Relaxed structures: R-3m PtTe(0001) on P63/mmc La(0001)

12 cells of PtTe(0001) on 13 of La(0001), with [1-100] along [7-5-20]; the film is strained by −1.4% and −1.4% in the plane and +2.2% along its normal. The learned potential PET-MAD placed the film on the substrate, for up to three pairs of terminations. DFT then relaxed up to 6 Å on each side of the interface, with the rest of the substrate held and the rest of the film rigid, and the same atoms of each slab alone.

The interface (52 La, 48 Pt and 48 Te atoms), relaxed in r2SCAN+rVV10:
148
Lattice="-3.7503 12.9913 0 -9.3757 -9.7435 0 0 0 35.84" pbc="T T F"
La -9.372 -7.584 6.856
La -7.496 -4.337 6.856
La -9.372 -1.089 6.856
La -5.621 -1.089 6.856
La -1.871 -1.089 6.856
La -11.247 2.159 6.856
La -7.496 2.159 6.856
La -3.746 2.159 6.856
La -9.372 5.407 6.856
La -5.621 5.407 6.856
La -1.871 5.407 6.856
La -7.496 8.655 6.856
La -3.746 8.655 6.856
La -7.489 -6.507 9.625
La -9.364 -3.259 9.625
La -5.613 -3.259 9.625
La -11.239 -0.012 9.625
La -7.489 -0.012 9.625
La -3.738 -0.012 9.625
La -13.114 3.236 9.625
La -9.364 3.236 9.625
La -5.613 3.236 9.625
La -1.863 3.236 9.625
La -7.489 6.484 9.625
La -3.738 6.484 9.625
La -5.613 9.732 9.625
La -5.575 0.725 12.446
La -7.842 4.527 12.448
La -3.365 4.565 12.437
La -5.583 -5.479 12.694
La -9.403 -5.368 12.687
La -7.425 -2.109 12.664
La -9.191 1.195 12.71
La -1.998 1.18 12.705
La -5.59 7.41 12.669
La -3.706 10.829 12.696
La -3.692 -2.27 12.802
La -11.117 -2.042 12.781
La -11.355 4.391 12.777
La -5.587 3.291 14.02
La -4.355 -0.864 15.691
La -0.511 0.068 15.694
La -10.917 0.548 15.674
La -9.834 4.355 15.692
La -2.566 6.465 15.684
La -5.299 9.331 15.702
La -8.962 -5.908 15.785
La -5.283 -4.726 15.777
La -8.139 -2.138 15.778
La -7.204 1.633 15.918
La -3.314 2.765 15.916
La -6.243 5.56 15.899
Te -6.8 -6.447 18.024
Te -9.662 -3.723 18.03
Te -5.879 -2.604 18.026
Te -2.139 -1.534 18.011
Te -11.501 2.76 18.008
Te -3.086 8.724 18.005
Te -8.755 0.043 18.074
Te -4.944 1.134 18.115
Te -1.152 2.206 18.073
Te -7.783 3.864 18.11
Te -4.002 4.962 18.11
Te -6.823 7.705 18.068
Pt -9.004 -5.874 19.396
Pt -5.28 -4.791 19.397
Pt -8.077 -2.106 19.4
Pt -4.313 -1.026 19.43
Pt -0.566 0.048 19.416
Pt -10.922 0.612 19.419
Pt -7.161 1.68 19.423
Pt -3.372 2.776 19.422
Pt -9.98 4.393 19.424
Pt -6.213 5.507 19.42
Pt -2.448 6.592 19.424
Pt -5.252 9.298 19.41
Pt -8.406 -8.045 20.909
Pt -7.457 -4.257 20.898
Pt -3.701 -3.187 20.908
Pt -10.261 -1.543 20.911
Pt -6.516 -0.481 20.912
Pt -2.761 0.608 20.914
Pt -9.346 2.234 20.915
Pt -5.582 3.322 20.908
Pt -1.82 4.413 20.905
Pt -8.409 6.031 20.905
Pt -4.639 7.121 20.911
Pt -3.707 10.899 20.921
Te -6.841 -6.421 22.181
Te -9.635 -3.709 22.182
Te -5.885 -2.646 22.18
Te -2.146 -1.559 22.186
Te -8.695 0.076 22.191
Te -4.953 1.153 22.176
Te -1.213 2.247 22.188
Te -11.525 2.786 22.19
Te -7.774 3.863 22.172
Te -4.011 4.948 22.171
Te -6.831 7.637 22.184
Te -3.069 8.734 22.185
Te -9.078 -5.865 24.974
Te -5.328 -4.783 24.974
Te -8.14 -2.076 24.974
Te -4.39 -0.994 24.974
Te -0.64 0.089 24.974
Te -10.953 0.63 24.974
Te -7.203 1.713 24.974
Te -3.453 2.795 24.974
Te -10.016 4.419 24.974
Te -6.265 5.502 24.974
Te -2.515 6.584 24.974
Te -5.328 9.291 24.974
Pt -8.453 -8.033 26.266
Pt -7.516 -4.243 26.266
Pt -3.765 -3.161 26.266
Pt -10.328 -1.537 26.266
Pt -6.578 -0.454 26.266
Pt -2.828 0.628 26.266
Pt -9.391 2.252 26.266
Pt -5.641 3.335 26.266
Pt -1.89 4.418 26.266
Pt -8.453 6.041 26.266
Pt -4.703 7.124 26.266
Pt -3.765 10.913 26.266
Pt -6.891 -6.409 27.774
Pt -9.703 -3.703 27.774
Pt -5.953 -2.62 27.774
Pt -2.203 -1.537 27.774
Pt -8.766 0.086 27.774
Pt -5.015 1.169 27.774
Pt -1.265 2.252 27.774
Pt -11.578 2.793 27.774
Pt -7.828 3.876 27.774
Pt -4.078 4.958 27.774
Pt -6.891 7.665 27.774
Pt -3.14 8.747 27.774
Te -9.079 -5.868 29.057
Te -5.329 -4.785 29.057
Te -8.141 -2.079 29.057
Te -4.391 -0.996 29.057
Te -0.641 0.086 29.057
Te -10.954 0.628 29.057
Te -7.204 1.71 29.057
Te -3.453 2.793 29.057
Te -10.016 4.417 29.057
Te -6.266 5.499 29.057
Te -2.516 6.582 29.057
Te -5.329 9.289 29.057

The strained slab of R-3m PtTe(0001) alone (48 Pt and 48 Te atoms), relaxed in r2SCAN+rVV10:
96
Lattice="-3.7503 12.9913 0 -9.3757 -9.7435 0 0 0 24" pbc="T T F"
Te -6.827 -6.417 6.535
Te -9.639 -3.711 6.534
Te -5.889 -2.628 6.535
Te -2.139 -1.545 6.535
Te -8.702 0.078 6.535
Te -4.952 1.161 6.535
Te -1.201 2.244 6.534
Te -11.514 2.785 6.534
Te -7.764 3.868 6.535
Te -4.014 4.95 6.534
Te -6.827 7.657 6.534
Te -3.076 8.739 6.535
Pt -9.016 -5.876 7.813
Pt -5.266 -4.793 7.813
Pt -8.078 -2.086 7.813
Pt -4.328 -1.004 7.813
Pt -0.578 0.079 7.813
Pt -10.891 0.62 7.813
Pt -7.141 1.702 7.813
Pt -3.39 2.785 7.813
Pt -9.954 4.409 7.813
Pt -6.203 5.492 7.813
Pt -2.453 6.574 7.813
Pt -5.266 9.281 7.813
Pt -8.39 -8.041 9.316
Pt -7.452 -4.252 9.316
Pt -3.702 -3.17 9.316
Pt -10.265 -1.546 9.316
Pt -6.514 -0.463 9.316
Pt -2.764 0.62 9.316
Pt -9.327 2.243 9.316
Pt -5.577 3.326 9.316
Pt -1.827 4.409 9.316
Pt -8.39 6.032 9.316
Pt -4.639 7.115 9.316
Pt -3.702 10.904 9.316
Te -6.821 -6.419 10.603
Te -9.634 -3.712 10.603
Te -5.883 -2.63 10.603
Te -2.133 -1.547 10.603
Te -8.696 0.077 10.602
Te -4.946 1.159 10.603
Te -1.196 2.242 10.602
Te -11.509 2.783 10.603
Te -7.759 3.866 10.603
Te -4.008 4.948 10.603
Te -6.821 7.655 10.603
Te -3.071 8.738 10.603
Te -9.016 -5.871 13.373
Te -5.266 -4.789 13.373
Te -8.079 -2.082 13.373
Te -4.328 -1 13.373
Te -0.578 0.083 13.373
Te -10.891 0.624 13.373
Te -7.141 1.707 13.373
Te -3.391 2.79 13.373
Te -9.954 4.414 13.373
Te -6.204 5.496 13.373
Te -2.453 6.579 13.373
Te -5.266 9.285 13.373
Pt -8.391 -8.038 14.665
Pt -7.454 -4.249 14.665
Pt -3.704 -3.167 14.665
Pt -10.267 -1.543 14.665
Pt -6.516 -0.46 14.665
Pt -2.766 0.623 14.665
Pt -9.329 2.247 14.665
Pt -5.579 3.329 14.665
Pt -1.828 4.412 14.665
Pt -8.391 6.036 14.665
Pt -4.641 7.118 14.665
Pt -3.704 10.907 14.665
Pt -6.829 -6.415 16.173
Pt -9.641 -3.708 16.173
Pt -5.891 -2.626 16.173
Pt -2.141 -1.543 16.173
Pt -8.704 0.081 16.173
Pt -4.954 1.163 16.173
Pt -1.203 2.246 16.173
Pt -11.517 2.787 16.173
Pt -7.766 3.87 16.173
Pt -4.016 4.953 16.173
Pt -6.829 7.659 16.173
Pt -3.078 8.742 16.173
Te -9.017 -5.874 17.456
Te -5.267 -4.791 17.456
Te -8.079 -2.085 17.456
Te -4.329 -1.002 17.456
Te -0.579 0.081 17.456
Te -10.892 0.622 17.456
Te -7.142 1.705 17.456
Te -3.392 2.787 17.456
Te -9.955 4.411 17.456
Te -6.204 5.494 17.456
Te -2.454 6.576 17.456
Te -5.267 9.283 17.456
